Relaxed structures from a DFT study of the reaction SiH2CH3* + H* → SiH2* + CH4(g) (elimination from an adsorbed fragment; the group's CH3 leaves with the other site's H) at the two atoms of one dimer (Si-SiH2CH3 and Si-H) on otherwise H-covered Si(001)-2×1

They can include metastable forms and reference structures, such as a clean host or a free molecule. Learned potentials proposed many of the starting structures, and made any amorphous part.

A slab (CH52Si113), relaxed in r2SCAN+rVV10 with the first 64 atoms held:
166
Lattice="15.3748 0 0 0 15.3748 0 0 0 25" pbc="T T F"
H 1.922 0.789 6
H 5.766 0.789 6
H 9.609 0.789 6
H 13.453 0.789 6
H 1.922 3.055 6
H 5.766 3.055 6
H 9.609 3.055 6
H 13.453 3.055 6
H 1.922 4.633 6
H 5.766 4.633 6
H 9.609 4.633 6
H 13.453 4.633 6
H 1.922 6.899 6
H 5.766 6.899 6
H 9.609 6.899 6
H 13.453 6.899 6
H 1.922 8.476 6
H 5.766 8.476 6
H 9.609 8.476 6
H 13.453 8.476 6
H 1.922 10.742 6
H 5.766 10.742 6
H 9.609 10.742 6
H 13.453 10.742 6
H 1.922 12.32 6
H 5.766 12.32 6
H 9.609 12.32 6
H 13.453 12.32 6
H 1.922 14.586 6
H 5.766 14.586 6
H 9.609 14.586 6
H 13.453 14.586 6
Si 1.922 1.922 6.968
Si 5.766 1.922 6.968
Si 9.609 1.922 6.968
Si 13.453 1.922 6.968
Si 1.922 5.766 6.968
Si 5.766 5.766 6.968
Si 9.609 5.766 6.968
Si 13.453 5.766 6.968
Si 1.922 9.609 6.968
Si 5.766 9.609 6.968
Si 9.609 9.609 6.968
Si 13.453 9.609 6.968
Si 1.922 13.453 6.968
Si 5.766 13.453 6.968
Si 9.609 13.453 6.968
Si 13.453 13.453 6.968
Si 0 1.922 8.327
Si 3.844 1.922 8.327
Si 7.687 1.922 8.327
Si 11.531 1.922 8.327
Si 0 5.766 8.327
Si 3.844 5.766 8.327
Si 7.687 5.766 8.327
Si 11.531 5.766 8.327
Si 0 9.609 8.327
Si 3.844 9.609 8.327
Si 7.687 9.609 8.327
Si 11.531 9.609 8.327
Si 0 13.453 8.327
Si 3.844 13.453 8.327
Si 7.687 13.453 8.327
Si 11.531 13.453 8.327
Si 3.876 0 9.684
Si 7.654 0 9.684
Si 11.563 0 9.685
Si 15.341 0 9.684
Si 3.876 3.844 9.684
Si 7.654 3.843 9.684
Si 11.565 3.843 9.683
Si 15.342 3.844 9.685
Si 3.876 7.687 9.683
Si 7.654 7.687 9.683
Si 11.565 7.687 9.683
Si 15.342 7.687 9.685
Si 3.876 11.531 9.684
Si 7.654 11.531 9.684
Si 11.565 11.532 9.683
Si 15.342 11.531 9.685
Si 1.922 0 10.958
Si 9.609 0 10.959
Si 1.922 3.844 10.959
Si 9.611 3.842 10.955
Si 1.922 7.687 10.959
Si 9.61 7.687 10.955
Si 1.922 11.53 10.959
Si 9.611 11.533 10.955
Si 5.765 0 11.126
Si 13.452 0 11.127
Si 5.765 3.844 11.125
Si 13.452 3.845 11.127
Si 5.764 7.687 11.125
Si 13.453 7.687 11.127
Si 5.765 11.531 11.125
Si 13.452 11.53 11.127
Si 1.922 1.922 12.274
Si 9.609 1.922 12.274
Si 1.922 5.766 12.275
Si 9.61 5.764 12.267
Si 1.923 9.609 12.276
Si 9.61 9.611 12.267
Si 1.922 13.453 12.274
Si 9.608 13.452 12.275
Si 5.765 1.922 12.527
Si 13.452 1.922 12.529
Si 5.765 5.766 12.526
Si 13.451 5.767 12.53
Si 5.765 9.609 12.526
Si 13.451 9.608 12.53
Si 5.765 13.453 12.527
Si 13.452 13.452 12.529
Si 0.109 1.922 13.768
Si 3.734 1.922 13.768
Si 7.795 1.923 13.768
Si 11.421 1.922 13.769
Si 0.109 5.766 13.768
Si 3.736 5.766 13.769
Si 7.8 5.771 13.757
Si 11.416 5.767 13.768
Si 0.109 9.609 13.768
Si 3.736 9.608 13.77
Si 7.8 9.604 13.756
Si 11.416 9.607 13.768
Si 0.109 13.452 13.768
Si 3.734 13.452 13.768
Si 7.795 13.452 13.768
Si 11.42 13.452 13.769
Si 0.718 0 14.987
Si 3.126 0 14.987
Si 8.403 0 14.987
Si 10.812 0 14.987
Si 0.718 3.844 14.987
Si 3.127 3.844 14.988
Si 8.4 3.85 14.983
Si 10.808 3.845 14.986
Si 0.719 7.687 14.988
Si 3.127 7.687 14.99
Si 8.377 7.688 15.004
Si 10.792 7.687 14.986
Si 0.719 11.531 14.987
Si 3.127 11.531 14.988
Si 8.4 11.525 14.983
Si 10.808 11.529 14.986
H 0.183 0 16.381
H 3.661 0 16.381
H 7.868 0 16.381
H 11.346 0 16.382
H 0.183 3.843 16.381
H 3.662 3.844 16.382
H 11.342 3.848 16.381
H 7.868 3.85 16.379
H 0.183 7.687 16.382
H 3.661 7.687 16.385
H 11.341 7.688 16.376
H 0.183 11.531 16.381
H 3.663 11.531 16.382
H 7.867 11.522 16.378
H 11.341 11.527 16.382
Si 7.415 7.691 17.151
H 6.506 8.867 17.248
H 6.573 6.469 17.284
H 9.371 6.886 18.441
H 9.313 8.649 18.425
C 8.704 7.747 18.507
H 8.231 7.741 19.49

A slab (H48Si113), relaxed in r2SCAN+rVV10 with the first 64 atoms held:
161
Lattice="15.3748 0 0 0 15.3748 0 0 0 25" pbc="T T F"
H 1.922 0.789 6
H 5.766 0.789 6
H 9.609 0.789 6
H 13.453 0.789 6
H 1.922 3.055 6
H 5.766 3.055 6
H 9.609 3.055 6
H 13.453 3.055 6
H 1.922 4.633 6
H 5.766 4.633 6
H 9.609 4.633 6
H 13.453 4.633 6
H 1.922 6.899 6
H 5.766 6.899 6
H 9.609 6.899 6
H 13.453 6.899 6
H 1.922 8.476 6
H 5.766 8.476 6
H 9.609 8.476 6
H 13.453 8.476 6
H 1.922 10.742 6
H 5.766 10.742 6
H 9.609 10.742 6
H 13.453 10.742 6
H 1.922 12.32 6
H 5.766 12.32 6
H 9.609 12.32 6
H 13.453 12.32 6
H 1.922 14.586 6
H 5.766 14.586 6
H 9.609 14.586 6
H 13.453 14.586 6
Si 1.922 1.922 6.968
Si 5.766 1.922 6.968
Si 9.609 1.922 6.968
Si 13.453 1.922 6.968
Si 1.922 5.766 6.968
Si 5.766 5.766 6.968
Si 9.609 5.766 6.968
Si 13.453 5.766 6.968
Si 1.922 9.609 6.968
Si 5.766 9.609 6.968
Si 9.609 9.609 6.968
Si 13.453 9.609 6.968
Si 1.922 13.453 6.968
Si 5.766 13.453 6.968
Si 9.609 13.453 6.968
Si 13.453 13.453 6.968
Si 0 1.922 8.327
Si 3.844 1.922 8.327
Si 7.687 1.922 8.327
Si 11.531 1.922 8.327
Si 0 5.766 8.327
Si 3.844 5.766 8.327
Si 7.687 5.766 8.327
Si 11.531 5.766 8.327
Si 0 9.609 8.327
Si 3.844 9.609 8.327
Si 7.687 9.609 8.327
Si 11.531 9.609 8.327
Si 0 13.453 8.327
Si 3.844 13.453 8.327
Si 7.687 13.453 8.327
Si 11.531 13.453 8.327
Si 7.658 0 9.682
Si 11.573 -0.001 9.677
Si 15.348 0 9.681
Si 3.855 3.839 9.675
Si 7.65 3.846 9.687
Si 15.324 3.845 9.685
Si 11.533 3.856 9.704
Si 3.875 7.686 9.686
Si 7.657 7.686 9.686
Si 11.562 7.68 9.692
Si 15.34 7.686 9.683
Si 3.89 11.527 9.689
Si 7.662 11.531 9.683
Si 11.583 11.537 9.67
Si 15.356 11.533 9.68
Si 3.879 15.372 9.683
Si 9.62 0.012 10.944
Si 9.631 11.564 10.93
Si 1.905 3.839 10.956
Si 9.574 3.9 11.011
Si 1.92 7.685 10.959
Si 9.603 7.706 10.975
Si 1.935 11.526 10.959
Si 1.926 15.37 10.958
Si 13.462 0.004 11.118
Si 5.744 3.811 11.099
Si 13.433 3.854 11.132
Si 5.769 7.673 11.127
Si 13.456 7.686 11.129
Si 5.782 11.508 11.14
Si 13.469 11.539 11.112
Si 5.768 15.355 11.124
Si 9.684 9.654 12.236
Si 1.92 1.917 12.273
Si 9.622 1.93 12.257
Si 1.896 5.76 12.271
Si 1.94 9.605 12.278
Si 1.933 13.448 12.274
Si 9.629 13.469 12.264
Si 9.598 5.841 12.381
Si 5.759 1.902 12.52
Si 13.456 1.923 12.519
Si 5.713 5.722 12.489
Si 13.418 5.77 12.545
Si 13.467 9.623 12.504
Si 5.779 13.436 12.535
Si 13.467 13.458 12.515
Si 5.789 9.577 12.553
Si 7.806 1.86 13.731
Si 7.882 9.636 13.717
Si 0.108 1.917 13.766
Si 3.732 1.914 13.768
Si 11.431 1.932 13.757
Si 7.679 5.658 13.825
Si 0.083 5.76 13.765
Si 3.706 5.756 13.765
Si 0.112 9.612 13.751
Si 3.745 9.595 13.788
Si 11.465 9.564 13.756
Si 0.118 13.448 13.763
Si 3.744 13.445 13.771
Si 7.821 13.433 13.762
Si 11.443 13.46 13.755
Si 11.415 5.862 13.852
Si 10.832 0.005 14.978
Si 8.44 3.732 14.975
Si 0.706 3.84 14.986
Si 3.114 3.834 14.987
Si 10.844 3.859 14.98
Si 0.683 7.686 14.974
Si 3.084 7.675 14.988
Si 8.881 7.919 14.987
Si 0.721 11.525 14.983
Si 3.13 11.525 14.993
Si 8.477 11.529 14.979
Si 10.884 11.517 14.956
Si 8.425 15.346 14.982
Si 0.72 15.369 14.985
Si 3.128 15.367 14.988
Si 11.187 7.76 15.288
H 5.833 7.54 15.694
Si 7.133 6.851 15.87
H 3.663 -0.001 16.381
H 11.367 0.009 16.372
H 7.908 3.686 16.366
H 0.173 3.835 16.381
H 3.656 3.845 16.379
H 11.332 3.808 16.39
H 0.153 7.695 16.369
H 3.574 7.66 16.398
H 0.183 11.524 16.376
H 3.662 11.532 16.388
H 7.923 11.498 16.365
H 11.41 11.532 16.354
H 0.184 15.367 16.378
H 7.879 15.37 16.371
H 7.112 5.89 16.996
